Relaxed structures: R-3m MgCN2(01-12) on Fm-3m CaO(100)

2 cells of MgCN2(01-12) on 3 of CaO(100), with [2-1-10] along [011]; the film is strained by +4.5% and +0.4% in the plane and +0.3% along its normal. The learned potential PET-MAD placed the film on the substrate, for up to three pairs of terminations. DFT then relaxed up to 6 Å on each side of the interface, with the rest of the substrate held and the rest of the film rigid, and the same atoms of each slab alone.

The interface (14 C, 24 Ca, 14 Mg, 28 N and 24 O atoms), relaxed in r2SCAN+rVV10:
104
Lattice="3.3892 0 0 0 10.1675 0 0 0 50.4" pbc="T T F"
Ca 1.695 1.692 7.512
O 3.389 3.386 7.543
Ca 1.695 5.081 7.512
O 3.389 6.775 7.543
Ca 1.695 8.47 7.512
O 3.389 10.165 7.543
O 1.694 1.694 9.888
Ca 0.001 3.388 9.878
O 1.694 5.084 9.888
Ca 0.001 6.777 9.878
O 1.694 8.473 9.888
Ca 0.001 10.166 9.878
O 0 0 12.269
Ca 1.695 1.695 12.269
O 0 3.389 12.269
Ca 1.695 5.084 12.269
O 0 6.778 12.269
Ca 1.695 8.473 12.269
Ca 0 0 14.666
O 1.695 1.695 14.666
Ca 0 3.389 14.666
O 1.695 5.084 14.666
Ca 0 6.778 14.666
O 1.695 8.473 14.666
O 0 0 17.063
Ca 1.695 1.695 17.063
O 0 3.389 17.063
Ca 1.695 5.084 17.063
O 0 6.778 17.063
Ca 1.695 8.473 17.063
Ca 0 0 19.459
O 1.695 1.695 19.459
Ca 0 3.389 19.459
O 1.695 5.084 19.459
Ca 0 6.778 19.459
O 1.695 8.473 19.459
O 0.001 3.347 21.845
Ca 1.695 5.082 21.805
O 0.001 6.792 21.819
O 0.001 0.016 21.91
Ca 1.695 1.698 21.882
Ca 1.695 8.459 21.867
O 1.695 5.068 24.044
Ca 0.001 3.474 24.216
Ca 0.001 6.711 24.195
O 1.695 8.415 24.252
Ca 0.001 10.111 24.287
O 1.696 1.767 24.451
Mg 1.696 1.897 26.589
N 0.001 5.817 26.643
N 0.001 0.561 26.66
C 0.002 4.607 26.807
N 0.002 3.382 26.941
Mg 1.696 7.087 27.114
C 0.002 9.586 27.054
N 0.002 8.408 27.407
N 1.696 1.74 28.941
N 1.696 6.814 29.196
C 1.696 0.621 29.44
Mg 0.002 3.057 29.386
C 1.697 5.64 29.529
Mg 0.002 8.223 29.53
N 1.697 4.46 29.867
N 1.696 9.661 29.932
N 0.003 2.721 31.558
N 0.003 7.804 31.558
C 0.002 1.617 32.079
Mg 1.696 4.158 32.077
C 0.002 6.701 32.079
Mg 1.696 9.242 32.077
N 0.003 0.513 32.6
N 0.003 5.597 32.6
N 1.697 3.763 34.174
N 1.697 8.847 34.174
Mg 0.001 0.117 34.693
C 1.697 2.659 34.695
Mg 0.001 5.2 34.693
C 1.697 7.743 34.695
N 1.698 1.555 35.216
N 1.698 6.639 35.216
N 0.003 4.805 36.79
N 0.003 9.889 36.79
Mg 1.696 1.159 37.309
C 0.002 3.701 37.311
Mg 1.696 6.243 37.309
C 0.002 8.785 37.311
N 0.003 2.598 37.832
N 0.003 7.681 37.832
N 1.696 0.787 39.462
N 1.696 5.871 39.462
Mg 3.388 2.191 39.943
C 1.696 4.721 39.88
Mg 3.388 7.275 39.943
C 1.696 9.804 39.88
N 1.696 3.575 40.3
N 1.696 8.659 40.3
N 0 1.936 42.165
N 0 7.02 42.165
Mg 1.694 3.365 42.411
Mg 1.694 8.449 42.411
C 0.001 0.746 42.516
C 0.001 5.829 42.516
N 0.001 4.657 42.823
N 0.001 9.741 42.823

The strained slab of R-3m MgCN2(01-12) alone (14 C, 14 Mg and 28 N atoms), relaxed in r2SCAN+rVV10:
56
Lattice="3.3892 0 0 0 10.1675 0 0 0 30.24" pbc="T T F"
N 0.003 0.632 6.984
N 0.003 5.716 6.984
C 0.003 4.542 7.298
C 0.003 9.626 7.298
Mg 1.698 1.923 7.418
Mg 1.698 7.007 7.419
N 0.003 3.349 7.642
N 0.003 8.433 7.642
N 1.698 1.718 9.517
N 1.698 6.802 9.517
C 1.698 0.568 9.931
Mg 0.003 3.103 9.872
C 1.698 5.651 9.931
Mg 0.003 8.186 9.872
N 1.698 4.497 10.343
N 1.698 9.581 10.343
N 0.004 2.7 11.981
N 0.004 7.784 11.981
C 0.003 1.596 12.502
Mg 1.697 4.137 12.5
C 0.003 6.68 12.502
Mg 1.697 9.221 12.5
N 0.005 0.492 13.023
N 0.005 5.576 13.023
N 1.699 3.742 14.597
N 1.699 8.826 14.597
Mg 0.003 0.096 15.116
C 1.698 2.638 15.118
Mg 0.003 5.18 15.116
C 1.698 7.722 15.118
N 1.699 1.534 15.639
N 1.699 6.618 15.639
N 0.004 4.785 17.213
N 0.004 9.868 17.213
Mg 1.697 1.138 17.733
C 0.003 3.681 17.735
Mg 1.697 6.222 17.733
C 0.003 8.764 17.735
N 0.005 2.577 18.255
N 0.005 7.661 18.255
N 1.698 0.766 19.885
N 1.698 5.85 19.885
C 1.697 4.7 20.303
C 1.697 9.784 20.303
Mg 0.001 2.17 20.366
Mg 0.001 7.254 20.366
N 1.697 3.555 20.723
N 1.697 8.639 20.723
N 0.002 1.915 22.588
N 0.002 6.999 22.588
Mg 1.695 3.345 22.834
Mg 1.695 8.428 22.834
C 0.003 0.725 22.939
C 0.003 5.809 22.939
N 0.002 4.636 23.246
N 0.002 9.72 23.246
